Relaxed structures: CaYAsS

In CaYAsS, every As atom was replaced by P or Sb. Each began in the structure of CaYAsS, and the atoms and the lattice relaxed within its symmetry.

CaYPS (P4/mmm), held on the lattice of CaYAsS, relaxed in PBEsol (Quantum ESPRESSO):
{"group": "P4/mmm", "cell": {"a": 4.027, "c": 5.704}, "sites": [["Ca", "1d", 0.5, 0.5, 0.5], ["P", "1c", 0.5, 0.5, 0], ["S", "1b", 0, 0, 0.5], ["Y", "1a", 0, 0, 0]]}
